HfNb3CN3 (Pm-3m)

HfNb3CN3 was built from HfZr3CN3 (Pm-3m; itself a constructed crystal) by replacing Zr by Nb.

How was it computed?
Structure relaxed by PBEsol in a DFT program. Relaxed separately: the machine-learned potential PET-OMAD-S.

Computing times, on virtual CPUs of a shared AMD EPYC server
Method | k-points | One run
PBEsol | 8×8×8 | 17 s on 1 CPU
r2SCAN | 8×8×8 | 29 s on 1 CPU
HSE06 | 7×7×7 | 62 s on 4 CPUs
HSE03 | 7×7×7 | 40 s on 4 CPUs
PET-OMAD-S | n/a | under 1 s on 1 CPU
PBEsol+DMFT (w2dynamics) | 14×14×14 | not given
One run is the wall time to compute the 8-atom cell from scratch, at fixed geometry with those k-points, plus any analysis of its bands, orbitals and charges, which differs between methods. DMFT's k-points and times are for primitive cells, which can have fewer atoms, and one run covers its bands and all the iterations of its loop.

The formation energy's elemental references include diamond-cubic C. The resistivity is only the part that phonons cause in a perfect, ordered crystal, by the Boltzmann equation with harmonic phonons and no thermal expansion. In tests, half of 74 compounds measured 1.1 to 2 times r2SCAN's value, or 1.2 to 2.1 times PBEsol's, in part from their defects. A quarter measured more, carbides often several times as much, and a few about a third less than was computed. Spin-orbit coupling is left out, and can matter with Hf: in tests with Ta, W, Re, Ir and Pt, leaving it out put the resistivity 4 to 36% low. With a mean free path under about 3 nm a real metal's resistivity begins to saturate. That is left out, and may be why PBEsol puts titanium's and vanadium's about 25% high.

What does the calculation predict?
Property | PBEsol | PET-OMAD-S
Formation energy (eV/atom) | −1.220 | −1.247
Volume per atom (Å³) | 10.85 | 10.82
Resistivity from phonons at 300 K (mean over directions), in μΩ cm | 33.9 | n/a
Bulk modulus (GPa) | 318 | 279

It has no band gap in PBEsol, and the states at the Fermi level are mainly Nb d. It has none in HSE06 or HSE03 either. Dynamical mean-field theory (PBEsol+DMFT in w2dynamics; U = 3.1 eV and J = 0.48 eV on Nb d; a static U of 6 eV on N p) describes the paramagnet at 600 K. Such results depend on U and J, and some true Mott insulators stay metals. The paramagnet is a Fermi liquid. It has a mass enhancement of 1.1 and no large unscreened d moment.

What is known of its stability?
At 0 K, PBEsol finds no imaginary vibration in a supercell of 216 atoms, though r2SCAN in a DFT program finds an imaginary vibration in a supercell of 1728 atoms, which may only come from too few k-points.

Where are the atoms?
data_HfNb3CN3
_symmetry_space_group_name_H-M 'Pm-3m'
_symmetry_Int_Tables_number 221
_cell_length_a 4.428
_cell_length_b 4.428
_cell_length_c 4.428
_cell_angle_alpha 90
_cell_angle_beta 90
_cell_angle_gamma 90
loop_
_atom_site_label
_atom_site_fract_x
_atom_site_fract_y
_atom_site_fract_z
C1 0.5 0.5 0.5
N1 0 0 0.5
Nb1 0 0.5 0.5
Hf1 0 0 0